Relaxed structures from a DFT study of the I2 stacking fault on (0001) in a random wurtzite Zn0.667Mg0.333O alloy

They can include metastable forms and reference structures, such as a clean host or a free molecule. Learned potentials proposed many of the starting structures, and made any amorphous part.

The alloy (Mg24O72Zn48), relaxed in r2SCAN:
144
Lattice="9.7384 -5.6225 0 0 11.245 0 -1.6231 -0.9371 15.5811" pbc="T T T"
Zn 4.868 -2.807 0.305
Zn 8.101 -2.815 0.313
Zn -0.005 -0.01 0.293
Zn 3.238 -0.005 0.305
Zn 6.483 0.014 0.319
Zn 1.609 2.809 0.291
Mg 4.855 2.804 0.302
Mg 8.135 2.789 0.297
Zn 0.014 5.607 0.316
Mg 3.238 5.616 0.306
Mg 6.501 5.63 0.294
Zn 1.651 8.415 0.302
O 4.883 -2.821 2.292
O 8.1 -2.811 2.304
O 0.003 -0.022 2.284
O 3.244 -0.004 2.29
O 6.488 0.003 2.309
O 1.622 2.812 2.28
O 4.881 2.828 2.282
O 8.127 2.833 2.272
O 0.003 5.626 2.309
O 3.262 5.63 2.275
O 6.476 5.611 2.27
O 1.631 8.432 2.289
Zn 8.111 -4.707 2.883
Zn 3.26 -1.884 2.906
Mg 6.482 -1.866 2.916
Zn 1.613 0.937 2.896
Zn 4.854 0.956 2.911
Zn 8.111 0.968 2.909
Zn -0.001 3.737 2.913
Mg 6.509 3.748 2.919
Zn 3.241 3.756 2.904
Zn 1.648 6.557 2.917
Mg 4.873 6.559 2.92
Mg 0.016 9.356 2.916
O 8.116 -4.703 4.868
O 3.253 -1.87 4.897
O 6.506 -1.87 4.887
O 1.62 0.941 4.878
O 8.107 0.934 4.893
O 4.869 0.953 4.89
O 6.484 3.734 4.879
O -0.017 3.753 4.896
O 3.247 3.757 4.88
O 1.627 6.566 4.9
O 4.88 6.555 4.881
O 0.004 9.36 4.88
Zn 4.885 -2.818 5.512
Mg 8.114 -2.842 5.481
Zn 0 -0.012 5.495
Zn 3.248 0.017 5.501
Mg 6.476 0.005 5.493
Zn 1.619 2.823 5.488
Mg 4.857 2.82 5.495
Zn 8.114 2.813 5.513
Mg 0 5.633 5.48
Zn 3.255 5.631 5.512
Zn 6.502 5.603 5.505
Zn 1.628 8.442 5.528
O 4.865 -2.81 7.488
O 8.118 -2.809 7.451
O 0.005 0.005 7.472
O 3.257 0.002 7.487
O 6.494 -0.021 7.468
O 1.62 2.824 7.471
O 4.872 2.816 7.458
O 8.116 2.81 7.493
O 0.008 5.603 7.455
O 3.236 5.624 7.489
O 6.491 5.624 7.48
O 1.632 8.426 7.508
Zn 8.118 -4.674 8.085
Mg 3.25 -1.87 8.086
Mg 6.498 -1.899 8.081
Zn 8.125 0.916 8.088
Zn 1.633 0.954 8.082
Zn 4.89 0.953 8.101
Mg -0.008 3.738 8.087
Zn 3.255 3.742 8.094
Zn 6.483 3.751 8.103
Mg 1.605 6.547 8.093
Zn 4.864 6.557 8.098
Zn 0.005 9.381 8.098
O 6.49 -1.861 10.048
O 8.108 -4.686 10.063
O 3.24 -1.845 10.061
O 1.623 0.945 10.063
O 4.884 0.938 10.077
O 8.114 0.946 10.07
O -0.015 3.746 10.061
O 3.239 3.745 10.071
O 6.494 3.745 10.074
O 1.618 6.573 10.066
O 4.86 6.567 10.085
O 0.005 9.37 10.076
Zn 4.867 -2.787 10.686
Zn 8.09 -2.815 10.692
Zn -0.001 0.006 10.672
Mg 3.25 0.03 10.67
Mg 6.505 0 10.678
Zn 1.608 2.814 10.694
Zn 4.866 2.815 10.69
Mg 8.121 2.819 10.666
Zn -0.004 5.624 10.688
Zn 3.23 5.615 10.698
Zn 6.486 5.617 10.684
Mg 1.634 8.447 10.675
O 3.247 0.009 12.641
O 8.124 2.801 12.639
O 1.642 8.439 12.644
O 4.851 -2.803 12.667
O 8.098 -2.818 12.666
O 0.002 -0.001 12.658
O 6.492 0 12.65
O 1.613 2.821 12.671
O 4.871 2.814 12.67
O 0.006 5.609 12.667
O 3.244 5.635 12.674
O 6.488 5.614 12.662
Zn 8.11 -4.698 13.274
Zn 6.475 -1.873 13.288
Mg 3.241 -1.848 13.277
Zn 1.629 0.941 13.277
Zn 4.867 0.933 13.292
Zn 8.123 0.928 13.284
Mg -0.025 3.737 13.265
Zn 6.515 3.74 13.287
Zn 3.246 3.755 13.295
Mg 1.612 6.574 13.26
Mg 4.878 6.568 13.257
Zn 0.011 9.36 13.27
O 0.006 3.746 15.242
O 1.635 6.541 15.239
O 4.867 6.555 15.237
O 8.102 -4.692 15.264
O 3.246 -1.869 15.253
O 6.488 -1.871 15.28
O 1.618 0.934 15.265
O 4.868 0.95 15.277
O 8.128 0.925 15.269
O 3.246 3.746 15.285
O 6.486 3.728 15.27
O -0.001 9.358 15.259

The alloy (Mg24O72Zn48), relaxed in r2SCAN:
144
Lattice="9.7384 -5.6225 0 0 11.245 0 0 1.8742 15.5823" pbc="T T T"
Mg 8.117 -2.811 0.291
Zn 3.274 -0.017 0.302
Zn 6.482 0.005 0.311
Zn 9.736 0 0.318
Zn 1.614 2.808 0.296
Zn 4.857 2.815 0.301
Zn 8.113 2.831 0.314
Zn 3.226 5.62 0.291
Mg 6.478 5.621 0.3
Zn 1.641 8.42 0.316
Mg 4.869 8.421 0.306
Mg 0.024 11.224 0.294
O 8.097 -2.825 2.268
O 3.254 -0.002 2.289
O 6.505 -0.009 2.3
O 9.724 0.001 2.308
O 1.625 2.791 2.284
O 4.866 2.809 2.289
O 8.112 2.815 2.308
O 3.244 5.624 2.279
O 6.504 5.64 2.28
O 1.628 8.438 2.309
O 4.887 8.439 2.275
O 0.013 11.267 2.269
Mg 6.497 -1.876 2.922
Zn 9.731 -1.896 2.882
Mg 1.64 0.924 2.915
Zn 4.881 0.93 2.908
Mg 8.105 0.947 2.916
Zn 3.236 3.749 2.896
Zn 6.478 3.768 2.909
Zn 9.735 3.781 2.908
Zn 1.623 6.55 2.916
Zn 4.864 6.566 2.904
Mg 8.133 6.558 2.919
Zn 3.273 9.368 2.916
O 6.503 -1.879 4.882
O 1.628 0.926 4.879
O 4.876 0.942 4.898
O 8.13 0.942 4.887
O 0 3.73 4.868
O 9.73 3.746 4.891
O 3.242 3.753 4.878
O 6.493 3.765 4.889
O 8.107 6.546 4.879
O 1.607 6.565 4.898
O 4.87 6.568 4.881
O 3.25 9.378 4.899
Zn 8.125 -2.831 5.506
Zn 3.251 0.008 5.528
Zn 6.509 -0.007 5.512
Mg 9.737 -0.031 5.48
Zn 1.623 2.799 5.495
Zn 4.872 2.829 5.501
Mg 8.1 2.817 5.492
Zn 3.242 5.634 5.489
Mg 6.481 5.631 5.495
Mg 1.623 8.445 5.48
Zn 4.878 8.442 5.513
Zn -0.001 11.247 5.512
O 8.115 -2.811 7.481
O 3.255 -0.009 7.509
O 6.488 0 7.488
O 1.628 2.815 7.471
O 4.88 2.813 7.487
O 8.117 2.79 7.468
O 0.002 5.624 7.45
O 3.243 5.635 7.472
O 6.496 5.627 7.458
O 1.63 8.415 7.454
O 4.858 8.435 7.49
O 0.001 11.244 7.492
Zn 6.487 -1.878 8.098
Zn 1.628 0.947 8.1
Mg 4.874 0.94 8.087
Mg 8.121 0.911 8.081
Zn 0.003 3.76 8.086
Zn 3.255 3.764 8.08
Zn 6.513 3.764 8.099
Mg 1.614 6.549 8.086
Zn 4.878 6.553 8.094
Zn 8.107 6.562 8.104
Zn 0.01 9.351 8.088
Mg 3.227 9.358 8.094
O 8.113 0.949 10.048
O 6.484 -1.87 10.084
O 9.733 -1.875 10.064
O 1.63 0.934 10.079
O 4.865 0.964 10.062
O 3.246 3.754 10.061
O 6.507 3.75 10.075
O 9.735 3.76 10.069
O 1.605 6.559 10.06
O 4.86 6.556 10.072
O 8.119 6.556 10.075
O 3.238 9.381 10.066
Zn 8.112 -2.816 10.687
Mg 3.259 0.009 10.676
Zn 6.492 0.02 10.687
Zn 9.713 -0.005 10.694
Zn 1.623 2.815 10.675
Mg 4.874 2.84 10.666
Mg 8.128 2.812 10.675
Zn 3.227 5.623 10.688
Zn 6.491 5.627 10.686
Zn 1.613 8.435 10.69
Zn 4.852 8.427 10.697
Mg 0.006 11.255 10.672
O 3.272 -0.006 12.645
O 4.874 2.821 12.637
O 8.111 2.816 12.647
O 0.011 11.241 12.647
O 8.119 -2.821 12.663
O 6.479 -0.003 12.668
O 9.723 -0.008 12.668
O 1.633 2.805 12.66
O 3.227 5.63 12.665
O 6.493 5.631 12.668
O 1.61 8.422 12.669
O 4.859 8.445 12.673
Mg 6.501 -1.882 13.261
Zn 1.649 0.919 13.277
Zn 8.098 0.944 13.283
Mg 4.87 0.964 13.269
Zn 0.007 3.735 13.282
Zn 9.729 3.748 13.293
Zn 3.261 3.754 13.276
Zn 6.489 3.753 13.287
Zn 8.134 6.548 13.293
Mg 1.598 6.553 13.269
Zn 4.857 6.561 13.273
Mg 3.22 9.371 13.262
O 6.493 -1.878 15.246
O 4.882 0.917 15.243
O 1.608 6.555 15.246
O 3.254 9.37 15.241
O 9.731 -1.892 15.269
O 1.639 0.925 15.264
O 8.112 0.937 15.271
O 3.244 3.738 15.263
O 6.491 3.755 15.272
O 9.737 3.753 15.281
O 4.862 6.562 15.265
O 8.116 6.576 15.278

The alloy (Mg24O72Zn48), relaxed in r2SCAN:
144
Lattice="9.7384 -5.6225 0 0 11.245 0 1.6231 -0.9371 15.5808" pbc="T T T"
Mg 9.749 -5.618 0.289
Zn 8.102 -2.806 0.306
Zn 3.24 -0.012 0.299
Zn 6.472 -0.006 0.308
Zn 9.737 0.015 0.317
Zn 1.616 2.822 0.318
Zn 4.852 2.806 0.291
Mg 8.099 2.801 0.303
Zn 3.246 5.622 0.314
Mg 6.486 5.617 0.297
Mg 1.643 8.413 0.305
Zn 4.888 8.416 0.297
O 4.874 -2.813 2.283
O 8.126 -2.82 2.295
O 3.247 -0.022 2.286
O 6.487 -0.004 2.293
O 9.733 0.004 2.308
O 1.608 2.814 2.308
O 4.866 2.813 2.282
O 8.126 2.827 2.284
O 3.247 5.629 2.307
O 6.508 5.63 2.269
O 9.722 5.61 2.268
O 1.634 8.457 2.276
Mg 8.119 -4.687 2.917
Zn 6.502 -1.885 2.906
Mg 9.725 -1.865 2.916
Zn 1.616 0.917 2.882
Zn 4.857 0.939 2.899
Zn 8.099 0.955 2.911
Zn 3.246 3.741 2.914
Mg 9.753 3.749 2.92
Zn 6.486 3.757 2.902
Zn 1.616 6.592 2.912
Zn 4.894 6.557 2.912
Mg 3.262 9.357 2.918
O 8.126 -4.69 4.879
O 6.498 -1.871 4.897
O 9.752 -1.869 4.887
O 1.623 0.92 4.868
O 4.865 0.941 4.88
O 8.115 0.953 4.891
O 9.729 3.735 4.88
O 3.229 3.755 4.896
O 6.493 3.758 4.879
O 1.614 6.556 4.894
O 4.873 6.567 4.896
O 3.251 9.36 4.881
Zn 4.873 -2.804 5.529
Zn 8.131 -2.819 5.511
Zn 3.245 -0.012 5.496
Zn 6.494 0.016 5.502
Mg 9.722 0.005 5.494
Mg 1.622 2.781 5.48
Zn 4.865 2.824 5.488
Mg 8.103 2.82 5.495
Mg 3.246 5.634 5.48
Zn 6.501 5.631 5.511
Zn 9.748 5.604 5.505
Zn 1.621 8.436 5.513
O 1.627 2.814 7.45
O 9.739 -5.622 7.48
O 8.112 -2.811 7.488
O 3.251 0.004 7.472
O 6.503 0.001 7.488
O 9.741 -0.022 7.47
O 4.866 2.824 7.471
O 8.119 2.815 7.458
O 3.254 5.604 7.454
O 6.483 5.624 7.489
O 1.624 8.432 7.493
O 4.878 8.424 7.509
Zn 3.251 -1.865 8.1
Mg 6.496 -1.872 8.086
Mg 9.744 -1.9 8.081
Zn 1.627 0.949 8.086
Zn 4.878 0.953 8.081
Zn 8.136 0.953 8.101
Mg 3.238 3.739 8.086
Zn 6.502 3.741 8.093
Zn 9.73 3.751 8.103
Zn 1.634 6.539 8.089
Mg 4.851 6.546 8.094
Zn 8.112 6.556 8.097
O 9.738 -1.862 10.048
O 8.111 -4.68 10.083
O 3.253 -1.876 10.078
O 6.486 -1.849 10.061
O 1.619 0.939 10.064
O 4.868 0.944 10.062
O 8.129 0.937 10.077
O 3.232 3.749 10.059
O 6.486 3.742 10.071
O 9.742 3.745 10.074
O 1.622 6.569 10.071
O 4.865 6.569 10.067
Mg 4.88 -2.803 10.677
Zn 8.115 -2.789 10.683
Zn 3.246 0.004 10.676
Mg 6.495 0.027 10.666
Mg 9.752 0 10.676
Zn 1.602 2.809 10.694
Zn 4.851 2.813 10.69
Zn 8.116 2.815 10.687
Zn 3.241 5.624 10.694
Zn 6.48 5.614 10.692
Zn 9.738 5.616 10.687
Mg 1.63 8.442 10.672
O 4.889 -2.82 12.645
O 6.489 0.002 12.636
O 9.735 0.002 12.648
O 1.632 8.426 12.644
O 8.102 -2.807 12.665
O 3.251 -0.003 12.66
O 1.616 2.814 12.668
O 4.854 2.82 12.668
O 8.121 2.814 12.669
O 3.248 5.614 12.674
O 6.501 5.63 12.668
O 9.747 5.614 12.664
Mg 8.134 -4.683 13.252
Mg 6.487 -1.857 13.27
Zn 9.725 -1.872 13.282
Zn 1.627 0.937 13.28
Zn 4.879 0.942 13.276
Zn 8.104 0.932 13.282
Mg 3.23 3.746 13.281
Zn 6.487 3.748 13.273
Zn 9.759 3.74 13.3
Zn 1.62 6.553 13.292
Mg 4.87 6.555 13.261
Zn 3.266 9.357 13.279
O 6.487 -1.884 15.244
O 8.124 6.542 15.232
O 4.874 6.554 15.24
O 9.735 -1.866 15.272
O 1.621 0.939 15.268
O 4.854 0.93 15.264
O 8.107 0.933 15.266
O 6.491 3.746 15.265
O 9.74 3.743 15.284
O 3.24 3.755 15.259
O 1.622 6.575 15.279
O 3.24 9.35 15.265

The alloy (Mg24O72Zn48), relaxed in r2SCAN:
144
Lattice="9.7384 -5.6225 0 0 11.245 0 0 -1.8742 15.5815" pbc="T T T"
Mg 8.119 -4.681 0.273
Zn 3.25 -1.866 0.299
Zn 6.483 -1.896 0.298
Zn 1.639 0.946 0.287
Zn 4.88 0.923 0.3
Zn 8.116 0.909 0.293
Zn 0.021 3.747 0.306
Mg 6.479 3.735 0.264
Zn 3.248 3.76 0.294
Zn 1.619 6.555 0.3
Mg 4.843 6.582 0.281
Mg 0.004 9.375 0.265
O 6.509 3.754 2.248
O 0.004 9.345 2.246
O 8.097 -4.684 2.256
O 3.243 -1.876 2.285
O 6.501 -1.888 2.286
O 9.733 -1.885 2.289
O 1.619 0.934 2.278
O 4.872 0.943 2.282
O 8.115 0.936 2.28
O 3.247 3.757 2.283
O 1.625 6.569 2.286
O 4.88 6.561 2.261
Zn 9.718 -5.647 2.867
Zn 4.866 -2.812 2.907
Mg 8.118 -2.827 2.911
Zn 3.249 0.003 2.895
Zn 6.49 -0.013 2.899
Zn 1.632 2.81 2.908
Zn 4.885 2.83 2.887
Mg 8.117 2.81 2.891
Zn 0.004 5.617 2.899
Zn 3.257 5.64 2.905
Mg 6.488 5.614 2.903
Mg 1.623 8.441 2.905
O 9.736 -5.636 4.861
O 4.874 -2.81 4.902
O 8.134 -2.811 4.889
O 3.244 0.004 4.883
O 6.5 0.013 4.889
O 9.729 -0.013 4.893
O 1.605 2.818 4.898
O 4.878 2.818 4.876
O 8.102 2.796 4.863
O 3.244 5.627 4.897
O 6.501 5.616 4.871
O 1.621 8.425 4.875
Zn 6.51 -3.76 5.51
Zn 1.619 -0.947 5.492
Zn 4.876 -0.919 5.501
Mg 8.101 -0.937 5.511
Mg 0.003 1.841 5.498
Zn 3.247 1.89 5.482
Mg 6.483 1.879 5.507
Zn 9.729 1.871 5.502
Mg 1.622 4.695 5.497
Zn 4.876 4.692 5.508
Zn 8.124 4.662 5.499
Zn 3.243 7.504 5.525
O 6.489 -3.752 7.487
O 8.117 -0.962 7.483
O 1.626 -0.933 7.47
O 4.882 -0.936 7.488
O 0.004 1.874 7.462
O 3.246 1.889 7.469
O 6.497 1.879 7.468
O 9.735 1.873 7.486
O 1.63 4.667 7.466
O 4.859 4.687 7.487
O 8.114 4.684 7.476
O 3.252 7.488 7.507
Mg 4.873 -2.81 8.081
Mg 8.119 -2.842 8.087
Zn 0.001 0.006 8.089
Zn 3.255 0.017 8.074
Zn 6.511 0.016 8.107
Mg 1.618 2.799 8.091
Zn 4.878 2.807 8.099
Zn 8.109 2.815 8.112
Zn 0.01 5.607 8.094
Mg 3.23 5.61 8.096
Zn 6.487 5.615 8.1
Zn 1.624 8.442 8.096
O 9.73 -5.625 10.066
O 4.863 -2.785 10.056
O 8.112 -2.803 10.051
O 3.247 0.009 10.056
O 6.506 0.004 10.082
O 9.735 0.015 10.075
O 1.609 2.811 10.062
O 4.864 2.812 10.078
O 8.119 2.81 10.084
O 3.241 5.635 10.069
O 6.483 5.624 10.088
O 1.626 8.433 10.076
Zn 9.717 -3.753 10.692
Zn 6.488 -3.728 10.685
Zn 1.625 -0.93 10.67
Mg 4.872 -0.911 10.664
Mg 8.128 -0.939 10.672
Zn 3.231 1.875 10.69
Zn 6.49 1.879 10.697
Zn 1.617 4.688 10.688
Zn 4.85 4.682 10.71
Zn 8.111 4.682 10.699
Mg 0.006 7.508 10.683
Mg 3.256 7.511 10.673
O 4.871 -0.936 12.633
O 8.112 -0.947 12.641
O 3.264 7.502 12.641
O 9.733 -3.751 12.664
O 6.473 -3.747 12.665
O 1.639 -0.93 12.654
O 3.234 1.886 12.665
O 6.492 1.877 12.682
O 1.616 4.675 12.665
O 4.854 4.708 12.69
O 8.118 4.685 12.68
O 0.011 7.492 12.659
Mg 4.865 -2.79 13.272
Zn 8.102 -2.821 13.276
Zn 0.014 -0.003 13.277
Zn 3.269 0.012 13.276
Zn 6.491 -0.014 13.278
Zn 9.728 -0.014 13.282
Mg 1.607 2.809 13.268
Zn 4.858 2.82 13.282
Zn 8.131 2.806 13.298
Mg 3.211 5.642 13.264
Mg 6.498 5.627 13.264
Zn 1.646 8.437 13.272
O 4.873 -2.815 15.241
O 1.625 2.813 15.238
O 3.231 5.634 15.236
O 6.486 5.606 15.238
O 8.117 -2.834 15.258
O 0.007 -0.002 15.257
O 3.263 0.006 15.257
O 6.497 -0.012 15.254
O 9.732 -0.001 15.259
O 4.871 2.829 15.265
O 8.111 2.809 15.272
O 1.626 8.439 15.251

The alloy (Mg24O72Zn48), relaxed in r2SCAN:
144
Lattice="9.7384 -5.6225 0 0 11.245 0 1.6231 0.9371 15.5795" pbc="T T T"
Zn 6.477 -1.892 0.297
Zn 9.757 -1.882 0.305
Zn 1.636 0.941 0.29
Zn 4.883 0.925 0.306
Zn 8.111 0.917 0.297
Mg 6.488 3.739 0.267
Mg 9.741 3.731 0.272
Zn 3.251 3.757 0.293
Zn 1.629 6.557 0.302
Mg 4.851 6.576 0.282
Mg 8.109 6.561 0.269
Zn 3.242 9.364 0.302
O 6.495 3.757 2.249
O 6.498 -1.873 2.286
O 9.727 -1.874 2.289
O 1.627 0.915 2.279
O 4.869 0.939 2.289
O 8.126 0.932 2.287
O 3.246 3.752 2.282
O 9.739 3.755 2.251
O 1.62 6.554 2.287
O 4.87 6.569 2.26
O 8.13 6.565 2.25
O 3.246 9.379 2.287
Mg 8.111 -2.823 2.898
Mg 3.254 0.004 2.902
Zn 6.494 0.008 2.903
Mg 9.742 -0.007 2.907
Zn 1.619 2.793 2.875
Zn 4.884 2.822 2.895
Zn 8.112 2.815 2.895
Zn 3.259 5.63 2.911
Zn 6.5 5.637 2.886
Mg 9.735 5.618 2.894
Zn 1.615 8.437 2.899
Zn 4.87 8.44 2.909
O 8.124 -2.818 4.869
O 3.246 -0.009 4.874
O 6.499 0.003 4.902
O 9.758 0.004 4.887
O 1.623 2.799 4.871
O 4.869 2.817 4.882
O 8.122 2.829 4.883
O 3.228 5.632 4.899
O 6.499 5.629 4.872
O 9.723 5.607 4.865
O 1.611 8.424 4.891
O 4.865 8.437 4.899
Zn 9.747 -3.77 5.498
Zn 4.869 -0.929 5.523
Zn 8.135 -0.948 5.507
Zn 3.246 1.863 5.493
Zn 6.501 1.893 5.499
Mg 9.721 1.877 5.51
Mg 1.625 4.655 5.499
Zn 4.868 4.703 5.484
Mg 8.103 4.693 5.508
Mg 3.241 7.509 5.499
Zn 6.499 7.504 5.506
Zn 1.615 10.308 5.502
O 9.737 -3.749 7.476
O 4.875 -0.946 7.505
O 8.113 -0.94 7.485
O 3.251 1.879 7.471
O 6.506 1.877 7.486
O 9.739 1.851 7.481
O 1.627 4.687 7.463
O 4.869 4.701 7.47
O 8.12 4.691 7.469
O 3.252 7.479 7.468
O 6.482 7.498 7.485
O 1.62 10.307 7.485
Zn 8.11 -2.818 8.099
Zn 3.248 0.008 8.096
Mg 6.496 0.002 8.079
Mg 9.742 -0.03 8.086
Zn 1.624 2.818 8.088
Zn 4.879 2.829 8.075
Zn 8.133 2.828 8.108
Mg 3.241 5.611 8.092
Zn 6.501 5.619 8.099
Zn 9.733 5.627 8.111
Zn 1.632 8.419 8.094
Mg 4.853 8.422 8.095
O 8.106 -2.809 10.088
O 3.249 -0.001 10.076
O 6.486 0.026 10.055
O 9.735 0.008 10.05
O 1.615 2.808 10.066
O 4.87 2.819 10.057
O 8.128 2.814 10.082
O 3.232 5.621 10.063
O 6.487 5.622 10.078
O 9.742 5.621 10.084
O 1.619 8.448 10.075
O 4.865 8.446 10.067
Zn 9.734 -3.752 10.697
Mg 4.879 -0.924 10.673
Zn 8.11 -0.916 10.685
Zn 3.248 1.88 10.67
Mg 6.495 1.9 10.665
Mg 9.751 1.871 10.673
Zn 1.601 4.68 10.693
Zn 4.854 4.685 10.691
Zn 8.114 4.69 10.696
Zn 3.24 7.498 10.687
Zn 6.474 7.492 10.707
Mg 1.63 10.318 10.682
O 4.886 -0.933 12.64
O 6.494 1.874 12.633
O 9.734 1.864 12.641
O 9.74 -3.751 12.679
O 8.095 -0.934 12.666
O 3.261 1.879 12.654
O 1.617 4.682 12.665
O 4.857 4.695 12.666
O 8.117 4.687 12.681
O 3.24 7.484 12.664
O 6.478 7.516 12.688
O 1.634 10.3 12.657
Mg 8.12 -2.805 13.26
Zn 3.267 0 13.275
Mg 6.485 0.021 13.274
Zn 9.724 -0.009 13.279
Zn 1.637 2.806 13.277
Zn 4.892 2.82 13.276
Zn 8.113 2.797 13.278
Mg 3.23 5.618 13.27
Zn 6.483 5.629 13.281
Zn 9.758 5.615 13.297
Zn 1.613 8.416 13.28
Mg 4.836 8.45 13.26
O 8.107 -2.824 15.233
O 6.488 -0.003 15.243
O 3.248 5.621 15.24
O 4.861 8.437 15.231
O 3.243 -0.003 15.253
O 9.737 -0.019 15.26
O 1.626 2.805 15.256
O 4.884 2.813 15.256
O 8.119 2.804 15.254
O 6.498 5.636 15.264
O 9.741 5.616 15.271
O 1.619 8.42 15.257

The alloy (Mg24O72Zn48), relaxed in r2SCAN:
144
Lattice="9.7384 -5.6225 0 0 11.245 0 -1.6231 0.9371 15.5809" pbc="T T T"
Mg 8.117 -4.675 0.269
Zn 3.237 -1.869 0.302
Zn 6.489 -1.902 0.299
Zn 1.642 0.945 0.293
Zn 4.873 0.919 0.309
Zn 8.122 0.916 0.299
Zn 0.017 3.748 0.297
Mg 6.488 3.724 0.267
Zn 3.252 3.757 0.29
Zn 1.621 6.56 0.296
Mg 4.847 6.566 0.273
Mg 0.001 9.361 0.277
O 6.492 3.755 2.248
O 8.118 6.534 2.249
O 3.253 -1.87 2.288
O 6.48 -1.878 2.286
O 1.618 0.938 2.283
O 4.881 0.93 2.292
O 8.111 0.932 2.286
O -0.003 3.749 2.282
O 3.25 3.758 2.277
O 1.624 6.571 2.282
O 4.886 6.567 2.251
O -0.001 9.387 2.257
Zn 8.108 -2.842 2.874
Mg 0.002 0.005 2.907
Zn 3.243 0.012 2.905
Mg 6.498 -0.011 2.906
Zn 1.631 2.816 2.894
Zn 4.875 2.812 2.897
Zn 8.117 2.82 2.894
Zn 0.006 5.626 2.908
Zn 3.26 5.643 2.89
Mg 6.493 5.619 2.896
Mg 4.862 8.423 2.902
Zn 1.614 8.455 2.904
O 8.115 -2.826 4.868
O 3.252 0.004 4.902
O 6.513 0.002 4.886
O 1.622 2.816 4.883
O 4.878 2.828 4.886
O 8.105 2.802 4.886
O -0.019 5.631 4.898
O 3.254 5.631 4.877
O 6.478 5.607 4.866
O 1.618 8.44 4.896
O 4.877 8.428 4.871
O -0.001 11.236 4.876
Mg 8.118 -0.97 5.498
Zn 1.623 -0.929 5.525
Zn 4.888 -0.947 5.507
Zn 0 1.864 5.495
Zn 3.255 1.894 5.499
Mg 6.478 1.875 5.508
Zn 1.622 4.703 5.483
Mg 4.858 4.693 5.51
Zn 8.107 4.683 5.504
Mg -0.004 7.508 5.497
Zn 3.251 7.506 5.506
Zn 6.5 7.475 5.5
O 4.866 -0.94 7.485
O 8.119 -0.936 7.462
O 0.004 1.879 7.472
O 3.26 1.877 7.487
O 6.494 1.851 7.48
O 1.623 4.701 7.47
O 4.874 4.691 7.47
O 8.112 4.684 7.486
O 0.006 7.479 7.466
O 3.235 7.499 7.486
O 6.491 7.496 7.477
O 1.628 10.299 7.506
Zn 8.116 -2.805 8.089
Zn 0.001 0.008 8.097
Mg 3.25 0.002 8.079
Mg 6.496 -0.03 8.085
Zn 1.633 2.829 8.075
Zn 4.888 2.827 8.107
Zn 8.124 2.796 8.095
Mg -0.005 5.611 8.091
Zn 3.255 5.619 8.099
Zn 6.486 5.627 8.112
Mg 1.606 8.422 8.096
Zn 4.863 8.427 8.1
O 6.489 0.008 10.05
O 8.107 -2.814 10.067
O 0.003 -0.002 10.076
O 3.24 0.025 10.054
O 1.625 2.819 10.057
O 4.883 2.814 10.081
O 8.112 2.826 10.075
O -0.014 5.621 10.062
O 3.241 5.622 10.078
O 6.496 5.621 10.084
O 1.618 8.447 10.069
O 4.86 8.435 10.089
Mg 1.633 -0.923 10.675
Zn 4.864 -0.916 10.685
Zn 8.093 -0.942 10.692
Zn 0.002 1.88 10.67
Mg 3.249 1.899 10.665
Mg 6.505 1.871 10.672
Zn 1.608 4.685 10.689
Zn 4.868 4.689 10.696
Mg 8.122 4.696 10.683
Zn -0.006 7.499 10.688
Zn 3.227 7.492 10.708
Zn 6.488 7.493 10.699
O 1.639 -0.932 12.642
O 3.248 1.872 12.633
O 6.489 1.864 12.64
O 6.495 -3.751 12.68
O 4.849 -0.936 12.665
O 8.11 -0.94 12.665
O 0.015 1.879 12.654
O 1.61 4.695 12.664
O 4.873 4.684 12.681
O 8.126 4.68 12.658
O -0.006 7.485 12.665
O 3.23 7.515 12.689
Mg 4.874 -2.807 13.259
Zn 8.131 -2.816 13.276
Zn 0.02 0.001 13.276
Mg 3.24 0.02 13.277
Zn 6.477 -0.009 13.276
Zn 1.647 2.82 13.274
Zn 4.867 2.793 13.281
Zn 8.105 2.797 13.279
Mg -0.016 5.619 13.269
Zn 3.238 5.626 13.278
Zn 6.51 5.616 13.302
Mg 1.589 8.452 13.263
O 3.246 -0.009 15.246
O 0.004 5.625 15.239
O 1.613 8.442 15.235
O 4.861 8.415 15.232
O 8.124 -2.813 15.257
O -0.006 0.003 15.255
O 6.492 -0.018 15.258
O 1.639 2.813 15.254
O 4.872 2.79 15.256
O 8.11 2.807 15.256
O 3.255 5.627 15.259
O 6.491 5.618 15.276
